Relaxed structures from a DFT study of OH adsorbed on Si(100)-(2×1), with one NH2 and one H on each dimer, and every NH2 on the same side of the row

They can include metastable forms and reference structures, such as a clean host or a free molecule. Learned potentials proposed many of the starting structures, and made any amorphous part.

A slab (H29N4OSi56, net moment 1 μB), relaxed in r2SCAN+rVV10 with the first 32 atoms held:
90
Lattice="10.8715 0 0 0 10.8715 0 0 0 28" pbc="T T F"
H 0.806 0.806 5.006
H 6.239 0.804 5
H 1.912 1.912 5.006
H 7.35 1.914 5
H 3.524 3.524 5.006
H 8.957 3.522 5
H 4.63 4.63 5.006
H 10.068 4.632 5
H 0.804 6.239 5
H 6.242 6.242 5.006
H 7.348 7.348 5.006
H 1.914 7.35 5
H 3.522 8.957 5
H 8.959 8.959 5.006
H 4.632 10.068 5
H 10.066 10.066 5.006
Si 0 0 5.928
Si 5.436 0 5.928
Si 2.718 2.718 5.928
Si 8.154 2.718 5.928
Si 0 5.436 5.928
Si 5.436 5.436 5.928
Si 2.718 8.154 5.928
Si 8.154 8.154 5.928
Si 4.077 1.359 7.287
Si 9.513 1.359 7.287
Si 1.359 4.077 7.287
Si 6.795 4.077 7.287
Si 4.077 6.795 7.287
Si 9.513 6.795 7.287
Si 1.359 9.513 7.287
Si 6.795 9.513 7.287
Si 8.135 0.007 8.647
Si 5.451 2.714 8.639
Si 10.848 2.742 8.641
Si 8.174 5.416 8.647
Si 2.712 5.454 8.647
Si 0.004 8.138 8.639
Si 5.414 8.176 8.65
Si 2.748 10.842 8.64
Si 1.364 1.354 9.905
Si 6.794 6.796 9.935
Si 6.787 1.363 10.04
Si 4.11 4.105 9.96
Si 1.355 6.803 10.04
Si 9.484 9.479 9.96
Si 9.511 4.079 10.078
Si 4.079 9.511 10.089
Si 2.736 2.709 11.219
Si 0.009 10.854 11.219
Si 5.484 5.463 11.317
Si 8.127 8.107 11.317
Si 8.137 2.698 11.442
Si 0.02 5.453 11.442
Si 5.454 0.02 11.455
Si 2.698 8.136 11.455
Si 9.581 1.278 12.673
Si 4.013 1.428 12.715
Si 1.44 4.009 12.674
Si 4.104 6.73 12.744
Si 6.859 9.486 12.744
Si 1.291 9.577 12.715
Si 6.775 4.115 12.762
Si 9.475 6.815 12.762
Si 2.196 0.523 13.9
Si 0.495 2.223 13.871
Si 4.935 3.215 13.938
Si 10.375 8.655 13.938
Si 3.196 4.899 13.967
Si 5.455 8.134 14.034
Si 8.691 10.395 13.967
Si 8.132 5.459 14.164
H 7.195 6.395 14.867
N 4.468 9.12 15.046
H 2.486 0.234 15.341
H 5.275 2.825 15.347
H 9.62 3.97 15.271
H 10.765 8.316 15.347
O 8.919 4.672 15.354
H 3.587 8.817 15.431
H 4.769 9.999 15.435
N 10.84 2.748 15.47
N 8.466 0.086 15.608
N 2.635 5.125 15.608
H 7.879 0.902 15.731
H 1.819 5.711 15.733
H 10.396 2.017 16.019
H 0.699 3.189 16.021
H 3.325 5.359 16.31
H 8.234 10.268 16.311

A slab (H29N4OSi56, net moment 1 μB), relaxed in r2SCAN+rVV10 with the first 32 atoms held:
90
Lattice="10.8715 0 0 0 10.8715 0 0 0 28" pbc="T T F"
H 0.806 0.806 5.006
H 6.239 0.804 5
H 1.912 1.912 5.006
H 7.35 1.914 5
H 3.524 3.524 5.006
H 8.957 3.522 5
H 4.63 4.63 5.006
H 10.068 4.632 5
H 0.804 6.239 5
H 6.242 6.242 5.006
H 7.348 7.348 5.006
H 1.914 7.35 5
H 3.522 8.957 5
H 8.959 8.959 5.006
H 4.632 10.068 5
H 10.066 10.066 5.006
Si 0 0 5.928
Si 5.436 0 5.928
Si 2.718 2.718 5.928
Si 8.154 2.718 5.928
Si 0 5.436 5.928
Si 5.436 5.436 5.928
Si 2.718 8.154 5.928
Si 8.154 8.154 5.928
Si 4.077 1.359 7.287
Si 9.513 1.359 7.287
Si 1.359 4.077 7.287
Si 6.795 4.077 7.287
Si 4.077 6.795 7.287
Si 9.513 6.795 7.287
Si 1.359 9.513 7.287
Si 6.795 9.513 7.287
Si 8.147 0.019 8.647
Si 5.439 2.703 8.639
Si 10.849 2.74 8.65
Si 2.7 5.442 8.647
Si 8.184 5.407 8.64
Si 0.016 8.15 8.639
Si 5.412 8.178 8.641
Si 2.737 10.852 8.647
Si 1.358 1.361 9.935
Si 6.8 6.79 9.905
Si 6.792 1.368 10.039
Si 4.048 4.044 9.96
Si 1.351 6.798 10.039
Si 9.546 9.541 9.96
Si 9.515 4.075 10.089
Si 4.075 9.514 10.078
Si 5.445 5.419 11.218
Si 8.171 8.145 11.218
Si 0.047 0.028 11.317
Si 2.691 2.671 11.317
Si 5.456 0.017 11.441
Si 2.701 8.134 11.441
Si 8.133 2.701 11.455
Si 0.018 5.456 11.455
Si 9.54 1.296 12.745
Si 1.423 4.05 12.745
Si 6.726 4.142 12.715
Si 4.145 6.715 12.673
Si 9.448 6.864 12.714
Si 6.875 9.445 12.672
Si 4.04 1.38 12.761
Si 1.338 9.55 12.76
Si 4.939 3.22 13.938
Si 7.631 5.959 13.902
Si 5.93 7.66 13.87
Si 10.37 8.651 13.938
Si 0.015 2.703 14.038
Si 3.255 4.96 13.966
Si 8.63 10.335 13.966
Si 2.693 0.025 14.161
H 1.754 0.963 14.858
N 9.886 3.704 15.024
H 5.329 2.88 15.346
H 7.916 5.675 15.344
H 10.71 8.261 15.346
H 4.179 9.411 15.272
H 9.014 3.394 15.424
H 10.196 4.575 15.424
O 3.477 10.11 15.355
N 5.404 8.189 15.468
N 3.03 5.522 15.607
N 8.068 10.56 15.607
H 7.251 0.274 15.73
H 2.445 6.339 15.731
H 4.962 7.459 16.019
H 6.135 8.633 16.016
H 2.797 4.833 16.31
H 8.756 10.794 16.31

A slab (H29N4OSi56, net moment 1 μB), relaxed in r2SCAN+rVV10 with the first 32 atoms held:
90
Lattice="10.8715 0 0 0 10.8715 0 0 0 28" pbc="T T F"
H 0.806 0.806 5.006
H 6.239 0.804 5
H 1.912 1.912 5.006
H 7.35 1.914 5
H 3.524 3.524 5.006
H 8.957 3.522 5
H 4.63 4.63 5.006
H 10.068 4.632 5
H 0.804 6.239 5
H 6.242 6.242 5.006
H 7.348 7.348 5.006
H 1.914 7.35 5
H 3.522 8.957 5
H 8.959 8.959 5.006
H 4.632 10.068 5
H 10.066 10.066 5.006
Si 0 0 5.928
Si 5.436 0 5.928
Si 2.718 2.718 5.928
Si 8.154 2.718 5.928
Si 0 5.436 5.928
Si 5.436 5.436 5.928
Si 2.718 8.154 5.928
Si 8.154 8.154 5.928
Si 4.077 1.359 7.287
Si 9.513 1.359 7.287
Si 1.359 4.077 7.287
Si 6.795 4.077 7.287
Si 4.077 6.795 7.287
Si 9.513 6.795 7.287
Si 1.359 9.513 7.287
Si 6.795 9.513 7.287
Si 8.132 0.023 8.644
Si 5.46 2.695 8.642
Si 10.856 2.74 8.641
Si 8.168 5.415 8.638
Si 2.695 5.46 8.644
Si 0.022 8.133 8.641
Si 5.415 8.169 8.64
Si 2.738 10.856 8.638
Si 1.371 1.368 9.932
Si 4.08 4.078 9.911
Si 6.782 6.781 9.934
Si 9.513 9.511 9.918
Si 6.794 1.358 10.082
Si 9.508 4.077 10.051
Si 1.358 6.799 10.079
Si 4.074 9.512 10.05
Si 0.004 -0.001 11.229
Si 2.745 2.725 11.244
Si 8.156 8.146 11.227
Si 5.421 5.417 11.256
Si 10.848 5.44 11.449
Si 8.179 2.71 11.462
Si 2.717 8.176 11.459
Si 5.444 10.838 11.455
Si 9.604 1.288 12.718
Si 4 1.38 12.701
Si 1.393 3.993 12.681
Si 6.764 4.158 12.709
Si 4.184 6.785 12.709
Si 9.442 6.869 12.719
Si 6.893 9.446 12.712
Si 1.281 9.586 12.72
Si 2.198 0.508 13.932
Si 5.241 2.905 13.931
Si 2.877 5.29 13.908
Si 7.651 5.952 13.936
Si 10.359 8.662 13.928
Si 0.513 2.224 13.955
Si 5.98 7.68 13.966
Si 8.674 10.386 13.953
O 4.062 4.099 14.651
H 5.75 2.377 15.235
H 2.596 0.122 15.328
H 8.042 5.554 15.33
H 10.739 8.284 15.329
N 2.209 5.927 15.358
N 8.346 0.005 15.598
N 0.188 2.757 15.595
H 3.768 3.882 15.553
H 2.361 6.893 15.604
N 5.686 8.207 15.608
H 7.871 0.892 15.704
H 10.373 3.501 15.662
H 1.308 5.604 15.679
H 5.126 9.042 15.722
H 10.773 2.018 16.227
H 7.875 10.183 16.168
H 5.394 7.511 16.281

A slab (H28N4Si56), relaxed in r2SCAN+rVV10 with the first 32 atoms held:
88
Lattice="10.8715 0 0 0 10.8715 0 0 0 28" pbc="T T F"
H 0.806 0.806 5.006
H 6.239 0.804 5
H 1.912 1.912 5.006
H 7.35 1.914 5
H 3.524 3.524 5.006
H 8.957 3.522 5
H 4.63 4.63 5.006
H 10.068 4.632 5
H 0.804 6.239 5
H 6.242 6.242 5.006
H 7.348 7.348 5.006
H 1.914 7.35 5
H 3.522 8.957 5
H 8.959 8.959 5.006
H 4.632 10.068 5
H 10.066 10.066 5.006
Si 0 0 5.928
Si 5.436 0 5.928
Si 2.718 2.718 5.928
Si 8.154 2.718 5.928
Si 0 5.436 5.928
Si 5.436 5.436 5.928
Si 2.718 8.154 5.928
Si 8.154 8.154 5.928
Si 4.077 1.359 7.287
Si 9.513 1.359 7.287
Si 1.359 4.077 7.287
Si 6.795 4.077 7.287
Si 4.077 6.795 7.287
Si 9.513 6.795 7.287
Si 1.359 9.513 7.287
Si 6.795 9.513 7.287
Si 8.134 0.018 8.648
Si 5.455 2.703 8.641
Si 10.848 2.742 8.644
Si 8.177 5.413 8.646
Si 2.7 5.456 8.647
Si 0.015 8.135 8.641
Si 5.413 8.177 8.641
Si 2.742 10.848 8.64
Si 1.361 1.357 9.915
Si 4.09 4.085 9.937
Si 6.792 6.798 9.92
Si 9.504 9.5 9.937
Si 6.799 1.372 10.069
Si 9.513 4.076 10.086
Si 1.347 6.791 10.069
Si 4.079 9.511 10.077
Si 2.73 2.708 11.233
Si 0.01 10.86 11.232
Si 5.474 5.43 11.263
Si 8.159 8.116 11.263
Si 5.44 0.015 11.457
Si 8.145 2.724 11.483
Si 10.866 5.445 11.482
Si 2.703 8.15 11.458
Si 9.597 1.289 12.705
Si 4.012 1.426 12.727
Si 1.429 3.993 12.705
Si 4.094 6.676 12.696
Si 6.914 9.496 12.696
Si 1.292 9.578 12.727
Si 6.789 4.198 12.771
Si 9.392 6.801 12.771
Si 2.206 0.512 13.931
Si 4.968 3.219 13.922
Si 5.655 7.934 13.885
Si 10.37 8.622 13.922
Si 0.488 2.231 13.952
Si 3.208 4.875 13.974
Si 8.715 10.382 13.974
Si 7.992 5.598 14.308
H 6.796 6.795 14.326
H 2.574 0.144 15.335
H 5.303 2.844 15.337
H 10.745 8.287 15.337
N 5.027 8.563 15.34
N 10.82 2.769 15.504
N 8.441 0.017 15.62
N 2.701 5.149 15.62
H 7.815 0.794 15.784
H 1.923 5.774 15.784
H 4.245 8.158 15.828
H 5.433 9.344 15.828
H 10.29 2.116 16.066
H 0.6 3.298 16.068
H 3.407 5.27 16.332
H 8.319 10.182 16.332
